Relaxed crystal structures

Rb4I3Br (Pm-3m), relaxed in r2SCAN+rVV10:
{"group": "Pm-3m", "cell": {"a": 7.208}, "sites": [["Br", "1a", 0, 0, 0], ["I", "3c", 0, 0.5, 0.5], ["Rb", "1b", 0.5, 0.5, 0.5], ["Rb", "3d", 0.5, 0, 0]]}

Rb3TeBr (R3c), relaxed in r2SCAN+rVV10:
{"group": "R3c", "cell": {"a": 8.961, "c": 21.74}, "sites": [["Te", "6a", 0, 0, 0.345], ["Br", "6a", 0, 0, 0.1212], ["Rb", "18b", 0.2721, -0.0268, 0.2246]]}

Rb4SbBr (P4/mmm), relaxed in r2SCAN+rVV10:
{"group": "P4/mmm", "cell": {"a": 6.055, "c": 8.084}, "sites": [["Sb", "1a", 0, 0, 0], ["Br", "1d", 0.5, 0.5, 0.5], ["Rb", "4i", 0, 0.5, 0.2482]]}

RbI (P63/mmc), relaxed in r2SCAN+rVV10:
{"group": "P6_3/mmc", "cell": {"a": 6.233, "c": 7.272}, "sites": [["Rb", "2c", "1/3", "2/3", 0.25], ["I", "2d", "1/3", "2/3", 0.75]]}

Rb5I4Br (Amm2), relaxed in r2SCAN+rVV10:
{"group": "Amm2", "cell": {"a": 5.216, "b": 7.197, "c": 26.932}, "sites": [["Br", "2a", 0, 0, 0.001], ["Rb", "2a", 0, 0, 0.501], ["I", "2b", 0.5, 0, 0.5922], ["Rb", "2b", 0.5, 0, 0.0831], ["I", "2a", 0, 0, 0.1807], ["Rb", "2a", 0, 0, 0.6873], ["I", "2b", 0.5, 0, 0.7824], ["Rb", "2b", 0.5, 0, 0.2766], ["I", "2a", 0, 0, 0.3699], ["Rb", "2a", 0, 0, 0.8765]]}

Rb5I4Br (Amm2), relaxed in r2SCAN:
{"group": "Amm2", "cell": {"a": 5.326, "b": 7.283, "c": 27.111}, "sites": [["Br", "2a", 0, 0, 0.001], ["Rb", "2a", 0, 0, 0.5012], ["I", "2b", 0.5, 0, 0.5915], ["Rb", "2b", 0.5, 0, 0.0827], ["I", "2a", 0, 0, 0.1809], ["Rb", "2a", 0, 0, 0.687], ["I", "2b", 0.5, 0, 0.7823], ["Rb", "2b", 0.5, 0, 0.277], ["I", "2a", 0, 0, 0.3699], ["Rb", "2a", 0, 0, 0.876]]}

Rb3I2 (I4/m), relaxed in r2SCAN+rVV10:
{"group": "I4/m", "cell": {"a": 12.102, "c": 7.631}, "sites": [["Rb", "2a", 0, 0, 0], ["Rb", "2b", 0, 0, 0.5], ["Rb", "8h", 0.3292, 0.8843, 0], ["I", "8h", 0.3861, 0.1927, 0]]}

Rb5I4Br (P-6m2), relaxed in r2SCAN+rVV10:
{"group": "P-6m2", "cell": {"a": 5.006, "c": 21.619}, "sites": [["Br", "1a", 0, 0, 0], ["Rb", "2h", "1/3", "2/3", 0.0915], ["I", "2i", "2/3", "1/3", 0.193], ["Rb", "2g", 0, 0, 0.2943], ["I", "2h", "1/3", "2/3", 0.3958], ["Rb", "1f", "2/3", "1/3", 0.5]]}

Rb5I4Br (I4/m), relaxed in r2SCAN+rVV10:
{"group": "I4/m", "cell": {"a": 11.4, "c": 7.228}, "sites": [["Br", "2a", 0, 0, 0], ["Rb", "2b", 0, 0, 0.5], ["Rb", "8h", 0.2884, 0.9033, 0], ["I", "8h", 0.4044, 0.199, 0]]}

RbI (P63/mmc), relaxed in r2SCAN+rVV10:
{"group": "P6_3/mmc", "cell": {"a": 5.028, "c": 8.9}, "sites": [["Rb", "2a", 0, 0, 0], ["I", "2c", "1/3", "2/3", 0.25]]}

Rb5I4Br (P-6m2), relaxed in r2SCAN+rVV10:
{"group": "P-6m2", "cell": {"a": 4.943, "c": 22.16}, "sites": [["Br", "1a", 0, 0, 0], ["Rb", "2h", "1/3", "2/3", 0.0904], ["I", "2i", "2/3", "1/3", 0.1923], ["Rb", "2h", "1/3", "2/3", 0.2943], ["I", "2g", 0, 0, 0.3962], ["Rb", "1d", "1/3", "2/3", 0.5]]}

Rb5Te2Br (Imm2), relaxed in r2SCAN+rVV10:
{"group": "Imm2", "cell": {"a": 6.177, "b": 5.915, "c": 22.948}, "sites": [["Br", "2a", 0, 0, 0], ["Te", "2a", 0, 0, 0.3501], ["Te", "2a", 0, 0, 0.6646], ["Rb", "2b", 0, 0.5, 0.0888], ["Rb", "2b", 0, 0.5, 0.2574], ["Rb", "2b", 0, 0.5, 0.4489], ["Rb", "2b", 0, 0.5, 0.7449], ["Rb", "2b", 0, 0.5, 0.9216]]}

Rb4I3Br (Cmmm), relaxed in r2SCAN+rVV10:
{"group": "Cmmm", "cell": {"a": 14.386, "b": 10.178, "c": 5.084}, "sites": [["Br", "2a", 0, 0, 0], ["I", "2b", 0.5, 0, 0], ["I", "4f", 0.25, 0.25, 0.5], ["Rb", "4g", 0.2438, 0, 0], ["Rb", "4j", 0, 0.2383, 0.5]]}

Rb4I3Br (R-3m), relaxed in r2SCAN+rVV10:
{"group": "R-3m", "cell": {"a": 6.082, "c": 29.867}, "sites": [["Br", "3a", 0, 0, 0], ["I", "3b", 0, 0, 0.5], ["I", "6c", 0, 0, 0.251], ["Rb", "6c", 0, 0, 0.122], ["Rb", "6c", 0, 0, 0.3728]]}

Rb4I3Br (R-3m), relaxed in r2SCAN+rVV10:
{"group": "R-3m", "cell": {"a": 5.08, "c": 49.812}, "sites": [["Br", "3a", 0, 0, 0], ["I", "3b", 0, 0, 0.5], ["I", "6c", 0, 0, 0.2531], ["Rb", "6c", 0, 0, 0.1235], ["Rb", "6c", 0, 0, 0.3705]]}
